AlZn2SbO6 (R3)

AlZn2SbO6 was built from ScZn2SbO6 (R3; itself a constructed crystal) by replacing Sc by Al.

The geometry is from PBEsol (VASP, 520 eV cutoff) under symmetry constraints. Single-point runs followed with the hybrid HSE06 (VASP). Values from the machine-learned potential MACE-MPA-0 and r2SCAN (VASP) follow a separate relaxation.

Computing times, on virtual CPUs of a shared Intel Xeon server
Method | k-points | One run
PBEsol (VASP) | 6×6×6 | 71 s on 1 CPU
r2SCAN (VASP) | 6×6×6 | 3.7 min on 2 CPUs
TASK (VASP) | 6×6×6 | 5.2 min on 1 CPU
HSE06 (VASP) | 3×3×3 | 2 min on 8 CPUs
RPA@r2SCAN (VASP) | n/a | 49 min on 16 CPUs
MACE-MPA-0 | n/a | under 1 s on 1 CPU
One run is the wall time to compute the 10-atom cell from scratch, at fixed geometry with those k-points, plus any analysis of its bands, orbitals and charges, which differs between methods. Semilocal runs correct the energies, forces and stresses of HSE06 (VASP) for a coarse k-mesh, and a single run's time leaves them out. The RPA's time for a cell covers about twenty starts of its program, on the primitive cell and several k-meshes, which count as one run.

Spin-orbit coupling is left out of the properties listed below, though the crystal holds Sb. The HSE06 k-mesh is coarse, which can put its gap about 0.05 eV off.

Trigonal, R3 (No. 146, hexagonal axes), with a = 5.112 Å, c = 13.431 Å
O 9b (0.3114, 0.0298, 0.1230), 9b (0.2961, 0.3404, 0.2865)
Al 3a (0, 0, 0.2146)
Zn 3a (0, 0, 0.9922), 3a (0, 0, 0.4932)
Sb 3a (0, 0, 0.7137)

Al has 6 O at 1.90 to 1.96 Å; Zn has 6 O at 1.98 to 2.32 Å; Sb has 6 O at 1.98 to 2.02 Å.

At 0 K, PBEsol finds no imaginary vibration at the zone centre. The RPA's numerical error is about 5 meV per atom in a crystal with a clear gap and 15 in one without, or at times three times that, so it doesn't resolve smaller differences. In RPA@r2SCAN (VASP), at the PBEsol geometry and so with some strain energy, this crystal's formation energy from the elements is −2.087 eV/atom.

Property | PBEsol | HSE06 | MACE-MPA-0 | r2SCAN
Band gap (eV) | 2.03 | 3.91 | n/a | 2.86
Formation energy (eV/atom) | −1.904 | n/a | −1.947 | −2.072
Volume per atom (Å³) | 10.13 | n/a | 10.45 | 10.07
Mean static permittivity | 15.7 | n/a | n/a | n/a
Bulk modulus (GPa) | 202 | n/a | 186 | n/a
Harmonic-mean electron mass (m_e) | 0.253 | 0.292 | n/a | 0.284
Harmonic-mean hole mass (m_e) | 2.47 | 2.80 | n/a | 2.47
Long-wavelength refractive index | 2.08 | n/a | n/a | n/a
Shear modulus (GPa) | 96 | n/a | 88 | n/a

In PBEsol the gap is nearly direct; the valence edge is mainly O p and Zn d.